Relaxed structures: Fm-3m KF(100) on I4/mcm KInTe2(110)

10 cells of KF(100) on 3 of KInTe2(110), with [01-1] along [001]; the film is strained by −1.7% and −2.0% in the plane and +0.9% along its normal. The learned potential PET-MAD placed the film on the substrate, for up to three pairs of terminations. DFT then relaxed up to 6 Å on each side of the interface, with the rest of the substrate held and the rest of the film rigid, and the same atoms of each slab alone.

The interface (70 F, 24 In, 94 K and 48 Te atoms), relaxed in r2SCAN+rVV10:
236
Lattice="3.782 6.2857 0 -17.5613 6.2857 0 0 0 56" pbc="T T F"
K -11.384 4.709 6.802
K -4.27 4.709 6.802
K -14.717 10.995 6.802
Te -2.601 1.57 7.273
Te -13.048 7.855 7.273
Te -5.933 7.855 7.273
In -1.644 3.112 9.466
Te -6.003 3.626 9.501
Te 1.112 3.625 9.501
Te -9.658 5.8 9.502
Te -2.544 5.8 9.502
In -14.016 6.313 9.462
In -6.901 6.313 9.462
In 0.213 6.313 9.462
In -12.091 9.397 9.466
In -4.977 9.397 9.466
Te -9.335 9.911 9.501
Te -12.991 12.086 9.502
Te -2.61 1.569 11.618
Te -13.056 7.855 11.618
Te -5.942 7.855 11.618
K 0.945 1.571 12.525
K -11.392 4.714 12.525
K -4.278 4.714 12.525
K 2.837 4.714 12.525
K -9.501 7.857 12.525
K -2.387 7.857 12.525
Te -7.835 4.714 13.419
Te -0.721 4.714 13.419
Te -11.168 11 13.419
Te -0.767 0.461 15.573
Te -4.457 2.682 15.573
In -8.781 3.143 15.573
In -1.666 3.143 15.573
In -14.004 6.286 15.573
In -6.89 6.286 15.573
In 0.225 6.286 15.573
Te -11.213 6.747 15.573
Te -4.099 6.747 15.573
Te -14.904 8.967 15.573
Te -7.789 8.967 15.573
In -12.113 9.428 15.573
Te -7.835 4.714 17.726
Te -0.721 4.714 17.726
Te -11.168 11 17.726
K 0.945 1.571 18.621
K -11.392 4.714 18.621
K -4.278 4.714 18.621
K 2.836 4.714 18.621
K -9.501 7.857 18.621
K -2.387 7.857 18.621
Te -2.612 1.571 19.515
Te -13.059 7.857 19.515
Te -5.944 7.857 19.515
In -8.781 3.143 21.669
In -1.666 3.143 21.669
Te -5.99 3.604 21.669
Te 1.125 3.604 21.669
Te -9.68 5.824 21.669
Te -2.566 5.824 21.669
In -14.004 6.286 21.669
In -6.89 6.286 21.669
In 0.225 6.286 21.669
In -12.113 9.428 21.669
Te -9.322 9.89 21.669
Te -13.013 12.11 21.669
Te -2.612 1.571 23.822
Te -13.059 7.857 23.822
Te -5.944 7.857 23.822
K 0.945 1.571 24.717
K -11.392 4.714 24.717
K -4.278 4.714 24.717
K 2.836 4.714 24.717
K -9.501 7.857 24.717
K -2.387 7.857 24.717
Te -7.845 4.695 25.554
Te -0.72 4.711 25.643
Te -11.151 11.025 25.573
In -13.933 6.304 27.691
In -6.915 6.258 27.704
Te -4.15 6.735 27.738
Te -14.838 8.985 27.745
In -5.056 9.414 27.672
In -12.071 9.46 27.726
Te -0.789 0.465 27.78
Te -4.443 2.671 27.776
In -1.678 3.15 27.784
In 0.227 6.27 27.791
Te -11.174 6.784 27.77
Te -7.813 8.934 27.759
Te -7.948 4.714 29.839
Te -11.032 11 29.864
Te -0.739 4.714 29.966
K -16.514 7.806 30.436
K -2.495 7.931 30.447
K -9.463 7.851 30.617
F -8.103 7.114 33.038
F -16.168 7.649 32.986
F -2.922 8.21 32.986
K -5.515 7.609 33.071
K -13.578 8.277 33.083
F -11.005 8.759 33.122
K -1.156 0.661 33.214
K -4.166 2.652 33.23
K 0.777 3.942 33.202
K -7.366 4.518 33.192
K -2.31 5.635 33.209
K -11.731 11.347 33.204
F -4.851 5.134 33.339
K -10.526 6.239 33.304
K -8.589 9.647 33.268
F -14.249 10.752 33.336
F -1.671 3.152 33.386
F -9.852 3.793 33.402
F -13.036 5.805 33.405
F 0.13 6.44 33.367
K -7.978 7.01 35.82
K -16.136 7.63 35.793
F -5.476 7.619 35.83
K -2.969 8.249 35.791
F -13.63 8.261 35.836
K -11.125 8.873 35.835
F -1.074 0.707 35.88
F -4.251 2.603 35.884
K -1.715 3.22 35.927
K -9.867 3.834 35.941
F 0.799 3.846 35.886
F -7.365 4.491 35.867
K -4.848 5.119 35.906
F -2.339 5.749 35.886
K -13.02 5.759 35.943
F -10.48 6.364 35.905
K 0.176 6.374 35.918
F -8.618 9.514 35.89
K -14.255 10.764 35.904
F -11.739 11.392 35.876
K -1.094 0.71 38.541
K -4.228 2.595 38.541
F -1.715 3.224 38.541
F -9.874 3.852 38.541
K 0.797 3.852 38.541
K -7.362 4.481 38.541
F -4.849 5.109 38.541
F -13.009 5.738 38.541
K -2.337 5.738 38.541
K -10.496 6.367 38.541
F 0.176 6.367 38.541
F -7.983 6.995 38.541
F -16.143 7.624 38.541
K -5.471 7.624 38.541
K -13.63 8.252 38.541
F -2.958 8.252 38.541
F -11.118 8.881 38.541
K -8.605 9.509 38.541
F -14.252 10.767 38.541
K -11.739 11.395 38.541
F -1.094 0.71 41.203
F -4.228 2.595 41.203
K -1.715 3.224 41.203
K -9.874 3.852 41.203
F 0.797 3.852 41.203
F -7.362 4.481 41.203
K -4.849 5.109 41.203
K -13.009 5.738 41.203
F -2.337 5.738 41.203
F -10.496 6.367 41.203
K 0.176 6.367 41.203
K -7.983 6.995 41.203
K -16.143 7.624 41.203
F -5.471 7.624 41.203
F -13.63 8.252 41.203
K -2.958 8.252 41.203
K -11.118 8.881 41.203
F -8.605 9.509 41.203
K -14.252 10.767 41.203
F -11.739 11.395 41.203
K -1.094 0.71 43.864
K -4.228 2.595 43.864
F -1.715 3.224 43.864
F -9.874 3.852 43.864
K 0.797 3.852 43.864
K -7.362 4.481 43.864
F -4.849 5.109 43.864
F -13.009 5.738 43.864
K -2.337 5.738 43.864
K -10.496 6.367 43.864
F 0.176 6.367 43.864
F -7.983 6.995 43.864
F -16.143 7.624 43.864
K -5.471 7.624 43.864
K -13.63 8.252 43.864
F -2.958 8.252 43.864
F -11.118 8.881 43.864
K -8.605 9.509 43.864
F -14.252 10.767 43.864
K -11.739 11.395 43.864
F -1.089 0.716 46.536
F -4.223 2.601 46.536
K -1.707 3.231 46.527
K -9.866 3.86 46.527
F 0.802 3.858 46.536
F -7.357 4.487 46.536
K -4.841 5.117 46.527
K -13 5.745 46.527
F -2.333 5.744 46.536
F -10.492 6.373 46.536
K 0.184 6.374 46.527
K -7.975 7.002 46.527
K -16.134 7.631 46.527
F -5.466 7.63 46.536
F -13.626 8.258 46.536
K -2.95 8.259 46.527
K -11.109 8.888 46.527
F -8.601 9.516 46.536
K -14.243 10.774 46.527
F -11.735 11.401 46.536
K -1.095 0.709 49.193
K -4.229 2.595 49.193
F -1.717 3.223 49.169
F -9.876 3.851 49.169
K 0.796 3.852 49.193
K -7.363 4.48 49.193
F -4.851 5.109 49.169
F -13.01 5.737 49.169
K -2.338 5.737 49.193
K -10.497 6.366 49.193
F 0.174 6.366 49.169
F -7.985 6.994 49.169
F -16.144 7.623 49.169
K -5.472 7.623 49.193
K -13.631 8.252 49.193
F -2.96 8.251 49.169
F -11.119 8.88 49.169
K -8.606 9.509 49.193
F -14.253 10.766 49.169
K -11.74 11.395 49.193

The strained slab of Fm-3m KF(100) alone (70 F and 70 K atoms), relaxed in r2SCAN+rVV10:
140
Lattice="3.782 6.2857 0 -17.5613 6.2857 0 0 0 30.24" pbc="T T F"
K -1.091 0.708 7.13
K -4.233 2.591 7.13
K 0.797 3.848 7.133
K -7.362 4.478 7.133
K -2.339 5.738 7.134
K -10.496 6.364 7.138
K -5.47 7.62 7.124
K -13.633 8.25 7.121
K -8.607 9.507 7.132
K -11.74 11.393 7.136
F -1.719 3.221 7.157
F -9.875 3.848 7.153
F -4.853 5.107 7.153
F -13.012 5.737 7.152
F 0.174 6.365 7.158
F -7.986 6.995 7.156
F -16.144 7.621 7.152
F -2.961 8.25 7.152
F -11.119 8.876 7.156
F -14.253 10.764 7.153
F -1.093 0.709 9.795
F -4.23 2.595 9.795
K -1.714 3.222 9.808
K -9.871 3.848 9.809
F 0.797 3.852 9.796
F -7.362 4.48 9.797
K -4.85 5.108 9.808
K -13.01 5.739 9.81
F -2.338 5.738 9.797
F -10.497 6.364 9.796
K 0.177 6.367 9.808
K -7.981 6.996 9.805
K -16.141 7.622 9.803
F -5.471 7.622 9.794
F -13.632 8.253 9.794
K -2.958 8.251 9.803
K -11.116 8.879 9.805
F -8.605 9.511 9.795
K -14.25 10.765 9.809
F -11.741 11.395 9.798
K -1.091 0.707 12.467
K -4.225 2.593 12.467
F -1.713 3.221 12.467
F -9.872 3.85 12.467
K 0.8 3.85 12.467
K -7.359 4.479 12.467
F -4.847 5.107 12.467
F -13.006 5.736 12.467
K -2.334 5.736 12.467
K -10.493 6.364 12.467
F 0.178 6.364 12.467
F -7.981 6.993 12.467
F -16.14 7.621 12.467
K -5.468 7.621 12.467
K -13.627 8.25 12.467
F -2.956 8.25 12.467
F -11.115 8.879 12.467
K -8.602 9.507 12.467
F -14.249 10.764 12.467
K -11.736 11.393 12.467
F -1.091 0.707 15.129
F -4.225 2.593 15.129
K -1.713 3.221 15.129
K -9.872 3.85 15.129
F 0.8 3.85 15.129
F -7.359 4.479 15.129
K -4.847 5.107 15.129
K -13.006 5.736 15.129
F -2.334 5.736 15.129
F -10.493 6.364 15.129
K 0.178 6.364 15.129
K -7.981 6.993 15.129
K -16.14 7.621 15.129
F -5.468 7.621 15.129
F -13.627 8.25 15.129
K -2.956 8.25 15.129
K -11.115 8.879 15.129
F -8.602 9.507 15.129
K -14.249 10.764 15.129
F -11.736 11.393 15.129
K -1.091 0.707 17.79
K -4.225 2.593 17.79
F -1.713 3.221 17.79
F -9.872 3.85 17.79
K 0.8 3.85 17.79
K -7.359 4.479 17.79
F -4.847 5.107 17.79
F -13.006 5.736 17.79
K -2.334 5.736 17.79
K -10.493 6.364 17.79
F 0.178 6.364 17.79
F -7.981 6.993 17.79
F -16.14 7.621 17.79
K -5.468 7.621 17.79
K -13.627 8.25 17.79
F -2.956 8.25 17.79
F -11.115 8.879 17.79
K -8.602 9.507 17.79
F -14.249 10.764 17.79
K -11.736 11.393 17.79
F -1.087 0.713 20.462
F -4.221 2.599 20.462
K -1.704 3.228 20.453
K -9.863 3.857 20.453
F 0.804 3.856 20.462
F -7.355 4.485 20.462
K -4.838 5.114 20.453
K -12.997 5.743 20.453
F -2.33 5.742 20.462
F -10.489 6.37 20.462
K 0.187 6.371 20.453
K -7.972 7 20.453
K -16.131 7.628 20.453
F -5.464 7.627 20.462
F -13.623 8.256 20.462
K -2.947 8.257 20.453
K -11.106 8.886 20.453
F -8.598 9.513 20.462
K -14.24 10.771 20.453
F -11.732 11.399 20.462
K -1.092 0.707 23.119
K -4.226 2.592 23.119
F -1.715 3.22 23.095
F -9.874 3.849 23.095
K 0.799 3.849 23.119
K -7.36 4.478 23.119
F -4.849 5.106 23.095
F -13.008 5.735 23.095
K -2.335 5.735 23.119
K -10.494 6.364 23.119
F 0.176 6.363 23.095
F -7.983 6.992 23.095
F -16.142 7.62 23.095
K -5.469 7.621 23.119
K -13.628 8.249 23.119
F -2.958 8.249 23.095
F -11.117 8.877 23.095
K -8.603 9.506 23.119
F -14.251 10.763 23.095
K -11.737 11.392 23.119
